Relaxed surfaces of SiZnBeO4 (I-4)

Miller indices refer to the conventional cell with roughly a = 4.3 Å, c = 7.4 Å. A slab's termination, or an adsorbate's site, needn't be the most stable one. Unless it was free, the lattice is the bulk crystal's, which may come from another functional.

A (112) slab (5 Be, 20 O, 5 Si and 5 Zn atoms), relaxed in r2SCAN with the first 14 atoms held:
35
Lattice="4.8363 0 0 0 6.1803 0 0 0 25.8298" pbc="T T F"
O 3.21 1.754 11.724
O 0.733 5.93 11.729
O 0.466 3.34 12.051
O 2.89 4.426 12.109
Zn 3.749 0 12.497
Si 3.749 3.09 12.497
Be 1.331 4.635 12.497
O 3.595 2.84 14.106
O 1.235 4.845 14.101
O 3.328 0.25 14.428
O 0.916 1.336 14.486
Si 1.775 0 14.874
Be 4.193 1.545 14.874
Zn 1.775 3.09 14.874
O 2.471 1.688 6.956
O 4.443 3.419 7.299
O 2.047 4.406 7.328
Zn 2.551 0.026 7.661
Si 2.952 3.032 7.682
Be 0.607 4.293 7.885
O 2.724 2.847 9.332
O 0.401 4.856 9.329
O 2.46 0.243 9.687
O 0.051 1.334 9.727
Si 0.913 0.006 10.129
Be 3.32 1.552 10.092
Zn 0.964 3.056 10.167
O 4.058 1.868 16.387
O 1.724 5.899 16.515
O 1.423 3.385 16.818
Be 2.401 4.561 17.075
Si 4.769 2.929 17.43
O 3.91 4.406 17.494
Zn 4.831 0.306 17.554
O 0.127 1.916 18.664

A (100) slab (5 Be, 20 O, 5 Si and 5 Zn atoms), relaxed in r2SCAN:
35
Lattice="4.3701 0 0 0 7.4406 0 0 0 24.9227" pbc="T T F"
O 0.4 5.949 7.138
O 3.565 0.982 7.342
Si 0.082 7.271 8.009
Zn 4.092 4.492 8.085
Be 2.516 1.629 8.174
O 1.345 0.711 8.705
O 2.869 3.064 8.865
O 3.656 6.559 9.329
O 1.075 4.727 9.6
Si 2.178 3.744 10.228
Zn 2.19 7.381 10.299
Be 0.027 5.614 10.397
O 3.339 4.556 11.058
O 1.451 2.767 11.323
O 0.809 6.561 11.422
O 3.269 0.976 11.673
Si 0 0.07 12.461
Be 2.185 1.873 12.461
Zn 0 3.61 12.461
O 1.101 0.976 13.25
O 3.561 6.561 13.5
O 2.919 2.767 13.6
O 1.032 4.556 13.865
Be 4.344 5.614 14.526
Zn 2.18 7.381 14.623
Si 2.192 3.744 14.695
O 3.296 4.727 15.323
O 0.714 6.559 15.593
O 1.501 3.064 16.058
O 3.025 0.711 16.218
Be 1.854 1.629 16.748
Zn 0.278 4.492 16.838
Si 4.289 7.271 16.914
O 0.805 0.982 17.581
O 3.97 5.949 17.785

A (112) slab (5 Be, 20 O, 5 Si and 5 Zn atoms), relaxed in r2SCAN with the first 7 atoms held:
35
Lattice="4.8363 0 0 0 6.1803 0 0 0 24.2214" pbc="T T F"
O 3.21 1.754 11.724
O 0.733 5.93 11.729
O 0.466 3.34 12.051
O 2.89 4.426 12.109
Zn 3.749 0 12.497
Si 3.749 3.09 12.497
Be 1.331 4.635 12.497
O 4.245 5.107 6.832
O 2.453 1.649 6.96
O 4.209 3.609 7.11
O 1.846 4.337 7.357
Zn 2.72 6.109 7.579
Si 2.718 3.021 7.684
Be 0.44 4.553 7.868
O 2.718 2.835 9.325
O 0.336 4.814 9.402
O 2.44 0.223 9.653
O 0.042 1.324 9.707
Be 3.307 1.52 10.08
Si 0.903 6.171 10.124
Zn 0.946 3.053 10.174
O 3.59 2.846 14.106
O 1.239 4.839 14.099
O 3.346 0.244 14.437
O 0.916 1.306 14.497
Be 4.192 1.574 14.9
Zn 1.731 3.057 14.873
Si 1.794 6.166 14.872
O 4.107 1.754 16.493
O 1.692 5.867 16.489
O 1.373 3.318 16.792
Be 2.317 4.5 17.017
Zn 4.593 6.171 17.106
O 3.832 4.413 17.281
Si 4.763 2.881 17.623

A (110) slab (8 Be, 32 O, 8 Si and 8 Zn atoms), relaxed in r2SCAN:
56
Lattice="6.1803 0 0 0 7.4406 0 0 0 26.3006" pbc="T T F"
O 1.035 6.422 7.299
Be 1.326 5.052 7.369
O 3.963 2.617 7.705
O 1.558 3.714 7.837
O 5.337 0.672 7.957
Zn 5.801 2.596 8.368
Zn 3.511 0.719 8.548
Si 0.421 7.299 8.506
Si 3.085 3.639 8.57
O 3.878 5.019 8.658
O 1.557 1.001 8.835
O 6.084 6.489 9.827
Be 4.549 5.741 9.912
O 2.81 2.936 10.024
Be 1.56 1.954 10.176
O 3.481 6.916 10.205
O 0.185 2.82 10.26
O 4.784 4.736 11.214
O 1.733 1.02 11.448
Si 6.122 3.848 11.529
Zn 6.156 0.057 11.584
Si 3.12 0.17 11.615
Zn 3.065 3.902 11.707
O 1.273 4.772 11.79
O 4.459 1.052 11.931
O 5.897 2.997 12.914
O 2.869 6.613 12.888
Be 1.51 5.724 13.106
Be 4.67 2.003 13.195
O 3.312 2.893 13.412
O 0.283 6.717 13.387
O 1.721 4.773 14.369
O 4.907 1.052 14.511
Zn 3.116 0.181 14.594
Zn 0.024 3.777 14.717
Si 3.061 3.891 14.685
Si 0.058 0.128 14.772
O 4.448 4.74 14.853
O 1.396 1.016 15.087
O 5.995 6.54 16.041
O 2.7 3.196 16.096
Be 4.62 5.675 16.124
O 3.37 6.656 16.276
Be 1.631 2.021 16.388
O 0.096 2.769 16.473
O 4.624 4.721 17.465
O 2.302 1.299 17.643
Si 3.096 7.359 17.731
Si 5.759 3.579 17.794
Zn 2.67 4.439 17.752
Zn 0.379 6.316 17.933
O 0.843 4.392 18.343
O 4.622 7.434 18.464
O 2.218 6.337 18.596
Be 4.854 1.331 18.932
O 5.145 2.702 19.001

A (211) slab (6 Be, 24 O, 6 Si and 6 Zn atoms), relaxed in r2SCAN with the first 17 atoms held:
42
Lattice="4.8363 0 0 -1.087 7.772 0 0 0 24.7434" pbc="T T F"
O 1.309 1.263 10.212
Zn 0.887 3.134 10.751
O 3.903 3.938 10.827
O -0.547 6.555 10.777
Be 0.444 0.338 11.223
O 3.721 0.778 11.186
Si 3.749 5.315 11.696
O 2.196 5.625 12.103
Zn 1.775 7.496 12.641
O 1.042 0.529 12.717
O 1.427 3.145 12.668
Be 1.331 4.7 13.113
O -0.228 5.14 13.076
Si 0.887 1.905 13.586
O 4.171 2.215 13.993
Zn 3.749 4.086 14.531
O 2.314 7.508 14.558
O 1.007 3.001 6.952
O 1.462 5.66 7.172
O -0.478 7.564 7.36
Zn 0.145 1.546 7.646
Be 0.848 6.984 7.713
Si 0.895 4.296 7.857
Zn 3.206 6.216 8.008
O 4.175 4.598 8.296
O 1.813 7.432 8.847
O 3.574 2.145 8.952
Be 3.319 3.704 9.285
O 1.748 4.083 9.283
Si 2.867 0.955 9.792
O 1.901 4.907 14.734
Be 3.337 1.238 14.901
O 1.802 1.775 14.978
Si 1.821 6.319 15.579
O 0.301 6.64 16.188
O 3.98 1.428 16.487
Zn 1.006 0.848 16.556
O 3.966 4.053 16.664
Be -0.79 5.668 16.748
O 2.716 6.288 16.907
Si 3.194 2.698 17.032
O 1.842 2.359 17.723
